Relaxed structures from a DFT study of Si on Al's site at the threading screw (c-type) dislocation in AlN (P63mc)

They can include metastable forms and reference structures, such as a clean host or a free molecule. Learned potentials proposed many of the starting structures, and made any amorphous part.

The defect in the dipole's cell (Al335N336Si, charge -1), relaxed in r2SCAN:
672
Lattice="17.0646 -18.8737 2.4891 20.2065 18.8737 -2.4891 0 0 9.9566" pbc="T T T"
N 26.65 11.681 -1.404
N 15.902 14.303 -1.381
N 17.396 11.661 -1.343
N 20.469 11.69 -1.2
N 23.56 11.691 -1.224
N 18.919 14.406 -1.077
Al 14.238 9.897 -1.049
N 22.014 14.401 -1.023
Al 26.673 9.877 -0.864
Al 15.806 7.227 -0.842
Al 25.119 7.186 -0.753
Al 17.36 9.882 -0.778
Al 15.812 12.546 -0.842
Al 18.907 7.188 -0.661
Al 20.459 9.885 -0.656
Al 23.565 9.884 -0.687
Al 25.122 12.575 -0.66
N 20.444 17.104 -0.735
Al 17.351 4.506 -0.575
Al 22.013 7.185 -0.633
Al 18.903 12.583 -0.617
Al 22.012 12.58 -0.559
Al 20.459 4.492 -0.489
Al 23.576 4.482 -0.55
Al 17.328 15.256 -0.473
Al 20.451 15.269 -0.35
N 34.352 1.801 -0.164
N 4.91 4.503 -0.092
Al 1.799 0.878 0.137
Al 4.897 0.881 0.116
N 7.978 4.613 0.099
Al 14.113 -0.92 0.19
Al 26.528 -0.944 0.174
Al 35.954 0.869 0.218
N 9.334 2.075 0.179
Al 7.941 0.928 0.263
N 31.142 1.764 0.313
N 32.842 4.502 0.289
Al 32.813 0.827 0.445
N 9.596 7.204 0.388
Al 15.765 -3.579 0.487
Al 6.453 3.596 0.492
N 11.153 9.888 0.514
N 11.067 -4.502 0.61
Al 29.667 -1.553 0.623
N 11.159 4.505 0.581
Al 11.066 1.506 0.672
N 29.729 4.506 0.711
N 12.712 7.208 0.741
Al 28.069 -3.847 0.832
Al 12.665 -3.525 0.827
Al 7.979 6.351 0.802
Al 9.45 3.776 0.883
N 28.194 7.19 0.89
N 14.266 9.902 0.852
N 31.454 -1.952 0.988
N 12.874 1.965 1.031
Al 31.32 3.552 1.009
N 26.64 9.875 1.036
N 7.982 -4.487 1.072
N 28.178 1.781 1.147
N 26.62 4.496 1.108
N 14.284 4.557 1.082
N 15.822 7.213 1.06
N 25.088 7.187 1.145
N 17.378 9.891 1.121
N 15.846 12.579 1.05
Al 11.134 -6.285 1.192
Al 29.743 -6.303 1.236
N 9.563 -1.737 1.24
Al 11.122 6.311 1.153
N 18.909 7.179 1.239
N 20.461 9.893 1.245
N 23.55 9.893 1.214
N 25.099 12.593 1.242
Al 9.576 -8.992 1.337
N 17.349 4.474 1.326
Al 29.784 6.284 1.309
N 22.001 7.181 1.269
Al 12.679 9.01 1.291
N 18.925 12.61 1.282
N 22.01 12.599 1.341
N 4.907 -4.478 1.367
N 20.447 4.47 1.413
N 23.545 4.473 1.353
Al 14.235 11.712 1.431
N 17.374 15.325 1.419
Al 31.361 -3.689 1.519
Al 9.567 -3.619 1.527
N 6.43 -1.776 1.549
N 25.086 1.773 1.514
Al 28.209 3.616 1.541
Al 12.707 3.688 1.548
Al 28.226 8.978 1.48
N 20.464 15.3 1.546
Al 8.02 -6.303 1.566
N 15.77 1.75 1.563
N 18.88 1.768 1.645
N 21.989 1.767 1.641
Al 26.665 6.294 1.636
Al 14.24 6.352 1.558
Al 15.793 9.017 1.601
N 3.35 -1.772 1.702
N 34.358 -1.759 1.724
Al 25.11 8.978 1.721
Al 26.657 11.647 1.679
Al 17.353 11.689 1.736
Al 15.745 14.411 1.695
Al 29.645 0.928 1.793
Al 17.338 6.3 1.796
Al 23.559 6.286 1.845
Al 18.901 8.987 1.79
Al 22.006 8.985 1.831
Al 6.471 -3.611 1.936
N 20.404 -0.926 1.945
N 23.48 -0.936 1.945
Al 15.775 3.611 1.898
Al 25.113 3.598 1.923
Al 20.451 6.288 1.896
Al 20.452 11.687 1.877
Al 23.56 11.679 1.854
N 17.293 -0.93 1.972
N 26.449 -0.921 2.02
N 1.793 0.919 2.036
N 4.9 0.928 2.022
Al 18.882 14.392 2
Al 3.359 -3.604 2.103
N 14.09 -0.975 2.11
N 7.948 0.943 2.128
N 35.937 0.916 2.11
Al 18.888 3.601 2.053
Al 22.002 3.595 2.059
Al 22.006 14.374 2.054
N 18.862 -3.614 2.239
N 21.971 -3.62 2.237
Al 7.878 -0.883 2.242
Al 10.663 -0.704 2.215
Al 14.139 0.95 2.175
Al 26.612 0.9 2.15
N 29.405 -0.839 2.284
Al 17.318 0.912 2.316
Al 20.435 0.908 2.334
Al 23.546 0.903 2.296
N 32.745 0.923 2.326
Al 20.441 17.064 2.325
N 18.863 -14.381 2.365
N 20.42 -6.302 2.42
N 15.748 -3.618 2.382
N 25.081 -3.632 2.356
Al 1.79 -0.916 2.423
Al 4.89 -0.914 2.364
N 10.979 1.011 2.439
N 6.472 3.621 2.398
N 15.74 -14.385 2.48
N 17.311 -11.695 2.54
N 20.421 -11.685 2.495
N 18.868 -8.996 2.522
N 21.973 -8.986 2.541
N 17.314 -6.302 2.488
N 23.533 -6.314 2.498
Al 32.649 -1.065 2.494
Al 35.917 -0.932 2.459
N 23.518 -11.652 2.601
N 15.765 -9.005 2.647
Al 18.859 -1.783 2.64
Al 21.952 -1.787 2.635
N 14.203 -11.681 2.73
N 25.093 -9.004 2.711
N 14.208 -6.339 2.697
N 26.634 -6.34 2.739
N 12.636 -3.68 2.732
N 28.164 -3.727 2.677
Al 27.949 -1.878 2.731
Al 15.737 -1.767 2.717
Al 24.994 -1.792 2.718
Al 3.346 1.776 2.707
N 9.554 3.702 2.743
N 8.024 6.329 2.702
Al 6.433 1.786 2.791
Al 17.315 -15.303 2.926
Al 20.419 -15.3 2.883
N 12.647 -8.993 2.907
Al 20.421 -4.483 2.886
Al 23.522 -4.492 2.947
Al 34.374 1.725 2.9
N 31.3 3.673 2.897
N 11.088 -11.679 3.032
Al 17.323 -4.481 2.956
Al 4.904 4.483 2.983
Al 14.212 -15.317 3.128
Al 18.873 -12.603 3.056
Al 21.968 -12.59 3.088
Al 20.423 -9.892 3.108
Al 18.877 -7.189 3.064
Al 21.97 -7.182 3.075
N 11.087 -6.303 3.093
N 29.769 -6.29 3.135
Al 9.493 1.859 3.054
N 11.162 6.286 3.054
Al 15.772 -12.607 3.175
Al 17.331 -9.905 3.159
Al 23.511 -9.873 3.211
N 9.54 -8.991 3.235
Al 15.789 -7.207 3.2
Al 25.065 -7.202 3.241
Al 14.241 -4.537 3.177
Al 26.608 -4.528 3.208
Al 7.976 4.528 3.23
N 29.745 6.298 3.21
N 12.716 8.987 3.191
N 31.382 -3.683 3.332
Al 12.722 -1.956 3.314
Al 32.901 4.524 3.336
N 14.276 11.705 3.331
Al 12.676 -12.591 3.432
Al 14.231 -9.895 3.35
N 9.426 -3.725 3.395
N 12.675 3.533 3.446
N 28.122 3.689 3.433
N 28.198 8.985 3.38
Al 26.635 -9.873 3.451
Al 12.682 -7.203 3.491
Al 28.191 -7.18 3.542
N 7.962 -6.331 3.467
Al 31.416 1.936 3.486
N 14.254 6.281 3.452
N 26.625 6.313 3.537
Al 9.569 7.203 3.458
N 15.814 8.989 3.499
Al 11.127 -9.897 3.648
N 25.09 8.986 3.622
Al 11.132 9.912 3.591
N 17.385 11.688 3.631
N 26.642 11.667 3.58
N 15.878 14.418 3.603
Al 11.103 -4.515 3.677
Al 29.789 -4.445 3.664
N 29.686 1.245 3.668
Al 11.078 4.508 3.678
N 17.353 6.273 3.695
N 23.543 6.273 3.748
N 18.915 8.976 3.689
N 22.004 8.982 3.733
N 6.433 -3.577 3.845
N 10.961 -1.367 3.805
N 15.79 3.567 3.789
N 25.084 3.571 3.831
Al 29.77 4.505 3.788
N 20.452 6.271 3.796
Al 12.669 7.208 3.829
N 20.465 11.696 3.779
N 23.558 11.694 3.755
Al 9.571 -7.211 3.853
Al 14.232 9.915 3.927
N 18.922 14.423 3.906
N 3.347 -3.575 4.003
N 26.593 0.869 4.021
N 18.89 3.573 3.951
N 21.99 3.57 3.959
Al 28.223 7.194 3.963
N 22.021 14.403 3.956
N 7.902 -0.867 4.088
N 14.131 0.869 4.09
Al 14.204 4.499 4.136
Al 15.781 7.205 4.134
Al 26.667 9.87 4.119
Al 15.805 12.603 4.099
Al 7.971 -4.597 4.189
Al 9.286 -2.055 4.216
Al 29.708 -0.667 4.221
N 17.312 0.878 4.209
N 20.43 0.879 4.234
N 23.532 0.872 4.199
Al 12.473 1.775 4.248
Al 28.046 1.985 4.187
Al 26.637 4.553 4.211
Al 25.102 7.202 4.228
Al 17.347 9.893 4.194
N 20.491 17.108 4.231
N 1.796 -0.882 4.319
N 4.882 -0.879 4.262
Al 18.892 7.19 4.314
Al 22.002 7.189 4.346
Al 20.451 9.889 4.321
Al 23.559 9.889 4.292
Al 25.122 12.577 4.319
Al 4.905 -4.507 4.445
N 35.955 -0.885 4.354
N 32.813 -0.808 4.354
Al 17.32 4.499 4.4
Al 23.554 4.492 4.432
Al 18.9 12.593 4.36
Al 22.012 12.583 4.42
N 18.886 -1.813 4.539
N 21.99 -1.815 4.536
Al 20.442 4.494 4.489
Al 17.358 15.302 4.494
N 15.803 -1.824 4.611
N 25.104 -1.817 4.616
N 28.236 -1.81 4.625
N 3.374 1.805 4.607
Al 15.714 1.808 4.584
Al 25.103 1.797 4.622
Al 20.469 15.276 4.624
Al 6.433 -1.811 4.686
Al 34.314 -1.769 4.748
N 6.513 1.807 4.692
Al 18.87 1.807 4.714
Al 21.993 1.802 4.717
N 17.309 -15.273 4.825
N 20.424 -15.267 4.783
N 20.434 -4.504 4.787
N 23.556 -4.509 4.849
Al 3.347 -1.812 4.785
N 34.423 1.819 4.792
N 17.327 -4.51 4.856
N 9.691 1.857 4.911
N 4.933 4.494 4.885
N 14.19 -15.284 5.02
N 18.874 -12.586 4.956
N 21.984 -12.574 4.989
N 20.431 -9.889 5.009
N 18.879 -7.201 4.965
N 21.989 -7.192 4.977
Al 17.347 -0.881 5.045
Al 20.44 -0.885 5.025
Al 23.544 -0.883 5.04
N 15.759 -12.589 5.074
N 17.325 -9.905 5.059
N 23.541 -9.876 5.11
N 15.786 -7.232 5.099
N 25.109 -7.198 5.138
N 14.265 -4.617 5.073
N 26.694 -4.495 5.101
N 12.915 -2.075 5.146
Al 26.699 -0.905 5.059
Al 1.813 0.878 5.111
Al 4.931 0.878 5.103
N 8.053 4.514 5.12
Al 17.297 -17.107 5.238
N 14.211 -9.886 5.249
Al 14.308 -0.925 5.218
Al 8.125 0.923 5.192
Al 35.977 0.871 5.182
N 32.896 4.59 5.235
N 12.657 -12.551 5.323
Al 18.888 -3.58 5.318
Al 21.991 -3.584 5.312
N 31.508 2.029 5.331
Al 18.869 -14.404 5.442
N 26.672 -9.881 5.35
N 12.651 -7.209 5.393
N 28.244 -7.179 5.439
Al 15.792 -3.595 5.448
Al 25.097 -3.584 5.441
Al 32.914 0.818 5.354
N 9.608 7.191 5.356
N 11.096 -9.891 5.548
Al 20.432 -6.281 5.499
Al 6.476 3.579 5.486
N 11.153 9.873 5.488
Al 15.765 -14.413 5.559
Al 17.329 -11.706 5.618
Al 20.424 -11.692 5.573
Al 18.881 -8.991 5.6
Al 21.975 -8.978 5.622
Al 17.339 -6.289 5.562
Al 23.536 -6.281 5.581
N 11.091 -4.505 5.575
N 29.857 -4.404 5.594
N 11.178 4.503 5.571
Al 23.513 -11.669 5.689
Al 15.796 -9.007 5.727
Al 28.222 -3.487 5.745
Al 11.188 -1.493 5.651
N 29.75 4.507 5.697
N 12.708 7.193 5.726
Al 14.238 -11.682 5.805
Al 25.084 -8.981 5.789
N 9.542 -7.203 5.753
Al 14.269 -6.349 5.791
Al 26.648 -6.278 5.806
Al 9.58 3.533 5.802
Al 8.018 6.295 5.773
N 14.266 9.884 5.827
Al 12.801 -3.77 5.861
Al 29.832 1.357 5.897
N 28.194 7.204 5.864
Al 12.682 -8.998 5.985
N 9.38 -1.961 6.027
N 28.049 1.926 6.02
Al 31.429 3.714 6.036
N 14.272 4.49 6.019
N 15.816 7.191 6.03
N 26.65 9.897 6.018
N 15.867 12.524 5.995
Al 11.13 -11.684 6.116
N 7.972 -4.553 6.093
N 26.621 4.534 6.113
Al 11.118 6.291 6.143
N 25.088 7.202 6.128
N 17.381 9.869 6.092
Al 11.133 -6.304 6.157
Al 29.757 -6.22 6.19
N 12.688 1.745 6.187
N 18.912 7.173 6.215
N 22.004 7.18 6.248
N 20.464 9.89 6.223
N 23.553 9.9 6.192
N 25.111 12.605 6.218
Al 9.578 -8.997 6.313
N 4.909 -4.473 6.345
N 17.35 4.477 6.303
N 23.553 4.465 6.333
Al 29.783 6.301 6.278
Al 12.68 8.996 6.268
N 18.929 12.598 6.261
N 22.017 12.601 6.319
N 20.453 4.468 6.39
Al 14.242 11.684 6.4
N 17.394 15.31 6.384
Al 9.548 -3.679 6.549
N 25.122 1.734 6.526
N 15.818 1.777 6.488
Al 12.685 3.627 6.477
Al 14.235 6.308 6.511
Al 28.231 8.991 6.459
N 20.48 15.301 6.522
Al 8.015 -6.344 6.569
Al 31.417 -3.513 6.566
N 6.486 -1.748 6.582
N 18.899 1.77 6.616
N 22.007 1.761 6.62
Al 28.202 3.654 6.581
Al 26.664 6.321 6.629
Al 15.792 8.996 6.572
N 3.379 -1.769 6.686
N 34.486 -1.67 6.713
Al 25.115 8.994 6.702
Al 17.368 11.652 6.714
Al 26.681 11.682 6.657
Al 15.853 14.266 6.709
Al 17.34 6.298 6.773
Al 23.564 6.285 6.824
Al 18.907 8.977 6.767
Al 22.011 8.985 6.809
Al 23.571 11.685 6.832
Al 6.48 -3.607 6.915
N 17.344 -0.929 6.95
N 20.443 -0.927 6.925
N 23.56 -0.939 6.934
Al 15.782 3.614 6.875
Al 25.127 3.585 6.901
Al 20.455 6.286 6.874
Al 20.462 11.682 6.856
N 31.758 -1.691 6.973
N 26.772 -1.021 6.994
N 1.826 0.923 7.014
N 4.946 0.929 6.999
Al 18.894 3.601 7.027
Al 22.009 3.591 7.038
Al 18.91 14.374 6.98
Al 22.023 14.375 7.033
N 17.319 -17.07 7.137
Al 3.369 -3.602 7.085
N 14.304 -0.936 7.081
Al 26.732 0.887 7.123
N 36.002 0.942 7.094
N 8.152 0.976 7.114
N 18.881 -3.614 7.218
N 21.99 -3.622 7.211
Al 8.117 -0.946 7.184
Al 30.3 -0.594 7.18
Al 11.569 0.736 7.168
Al 14.363 0.892 7.188
N 18.876 -14.383 7.343
N 25.102 -3.64 7.333
Al 4.937 -0.911 7.345
Al 17.356 0.913 7.29
Al 20.453 0.907 7.313
Al 23.57 0.9 7.287
N 32.966 0.88 7.254
Al 20.487 17.058 7.325
N 20.43 -6.304 7.399
N 15.773 -3.62 7.354
N 11.284 -0.981 7.402
Al 1.832 -0.912 7.4
N 6.493 3.615 7.382
N 15.761 -14.373 7.458
N 17.321 -11.69 7.518
N 20.432 -11.69 7.474
N 18.875 -8.997 7.501
N 21.983 -8.994 7.521
N 17.324 -6.304 7.463
N 23.541 -6.312 7.48
Al 36.05 -0.89 7.451
Si 33.124 -0.829 7.468
N 23.542 -11.683 7.585
N 15.774 -8.995 7.627
Al 18.893 -1.783 7.622
Al 21.997 -1.79 7.61
N 14.222 -11.653 7.704
N 25.099 -9.01 7.684
N 14.224 -6.324 7.691
N 26.652 -6.349 7.692
N 12.695 -3.692 7.719
N 28.217 -3.68 7.668
Al 15.813 -1.783 7.737
Al 25.127 -1.79 7.652
Al 3.379 1.779 7.682
Al 6.505 1.767 7.726
N 9.608 3.682 7.709
N 8.035 6.334 7.665
N 29.808 1.139 7.788
Al 17.326 -15.304 7.901
Al 20.433 -15.301 7.859
N 12.65 -8.982 7.885
Al 17.339 -4.486 7.931
Al 20.435 -4.484 7.864
Al 23.535 -4.487 7.932
Al 34.463 1.787 7.888
N 31.355 3.671 7.927
Al 18.88 -12.604 8.034
N 11.096 -11.663 8.017
Al 18.884 -7.19 8.042
Al 12.755 -1.844 8.016
Al 4.917 4.475 7.964
N 11.165 6.301 8.045
Al 14.226 -15.301 8.075
Al 15.781 -12.598 8.149
Al 21.979 -12.599 8.068
Al 17.336 -9.901 8.138
Al 20.429 -9.895 8.087
Al 21.978 -7.187 8.054
N 11.092 -6.276 8.059
N 29.772 -6.328 8.085
Al 26.625 -4.539 8.135
Al 23.524 -9.891 8.185
N 9.544 -8.971 8.214
Al 15.8 -7.201 8.187
Al 25.076 -7.205 8.208
Al 14.27 -4.52 8.204
Al 8.003 4.537 8.158
N 29.747 6.289 8.177
N 12.717 8.985 8.169
Al 14.24 -9.878 8.33
Al 28.163 -1.96 8.27
Al 9.518 1.961 8.301
N 12.825 3.728 8.348
N 14.278 11.672 8.307
Al 12.706 -12.545 8.413
Al 26.636 -9.889 8.425
N 31.429 -3.828 8.435
N 9.579 -3.52 8.448
Al 31.327 1.865 8.363
Al 32.932 4.52 8.355
N 14.295 6.331 8.412
Al 9.568 7.198 8.442
N 28.2 8.98 8.358
Al 12.685 -7.191 8.464
Al 28.188 -7.2 8.513
N 8.002 -6.272 8.464
N 28.202 3.564 8.474
N 26.648 6.28 8.525
N 15.829 8.994 8.474
Al 11.129 -9.882 8.629
Al 29.769 -4.547 8.649
Al 11.148 4.516 8.636
N 25.1 8.98 8.6
Al 11.125 9.885 8.571
Al 11.176 -4.494 8.672
N 17.367 6.278 8.676
N 23.555 6.265 8.724
N 18.925 8.969 8.668
N 22.011 8.977 8.71
Al 9.588 -7.19 8.844
N 6.464 -3.563 8.806
N 29.832 -1.333 8.756
N 11.282 1.382 8.773
N 15.821 3.578 8.786
N 25.105 3.553 8.795
Al 29.798 4.503 8.776
N 20.462 6.268 8.774
Al 12.685 7.213 8.797
N 18.91 3.572 8.927
N 22.006 3.566 8.937
Al 28.231 7.187 8.947
N 3.367 -3.573 8.983
Al 31.56 -2.039 9.031
N 26.719 0.818 9.031
N 14.341 0.872 9.036
Al 8.052 -4.488 9.146
N 8.123 -0.865 9.1
Al 28.402 1.744 9.133
Al 14.284 4.6 9.134
N 4.941 -0.877 9.238
N 33.056 -0.831 9.202
N 17.365 0.878 9.19
N 20.453 0.877 9.213
N 23.565 0.868 9.182
Al 12.96 2.061 9.175
Al 26.682 4.487 9.175
Al 9.783 -1.768 9.264
N 1.827 -0.882 9.299
N 36.017 -0.882 9.342
Al 4.936 -4.495 9.421
N 25.033 -1.851 9.542
N 18.855 -1.812 9.521
N 21.959 -1.822 9.506
Al 6.54 -1.803 9.601
N 15.722 -1.809 9.639
N 3.349 1.807 9.582
N 6.439 1.823 9.623
Al 15.817 1.813 9.623
Al 25.173 1.784 9.568
Al 18.905 1.808 9.7
Al 22.018 1.8 9.696
N 17.326 -15.26 9.803
N 20.437 -15.266 9.76
N 17.3 -4.502 9.834
N 20.416 -4.505 9.765
N 23.524 -4.521 9.831
Al 3.388 -1.81 9.758
Al 34.464 -1.833 9.802
N 18.876 -12.581 9.934
N 18.866 -7.197 9.944
N 12.54 -1.855 9.874
N 14.212 -15.26 9.983
N 21.986 -12.582 9.968
N 17.318 -9.893 10.038
N 20.426 -9.89 9.987
N 21.974 -7.199 9.953
N 26.577 -4.657 10.028
Al 17.307 -0.879 10.034
Al 20.418 -0.887 10.001
Al 23.508 -0.896 9.999
N 15.763 -12.577 10.051
N 23.529 -9.891 10.083
N 15.76 -7.201 10.084
N 25.073 -7.247 10.108
N 14.184 -4.515 10.095
N 27.904 -2.136 10.127
Al 17.342 -17.086 10.221
N 14.207 -9.879 10.229
N 12.666 -12.556 10.314
N 26.662 -9.895 10.329
Al 18.869 -3.579 10.295
Al 21.971 -3.586 10.292
Al 18.882 -14.396 10.421
N 12.636 -7.198 10.362
N 28.219 -7.222 10.421
Al 25.074 -3.612 10.405
Al 15.782 -14.396 10.532
N 11.095 -9.888 10.527
Al 17.326 -6.28 10.545
Al 20.422 -6.281 10.477
N 29.764 -4.552 10.534
Al 17.331 -11.696 10.596
Al 20.426 -11.693 10.551
Al 18.877 -8.987 10.578
Al 21.97 -8.983 10.597
Al 23.522 -6.295 10.553
Al 23.515 -11.678 10.658
Al 15.786 -8.989 10.707
N 9.545 -7.194 10.74
Al 14.242 -11.676 10.789
Al 25.067 -9.009 10.766
Al 26.594 -6.367 10.794
Al 14.228 -6.294 10.763
Al 12.679 -8.987 10.963
Al 11.131 -11.684 11.09
N 17.298 -17.067 12.121
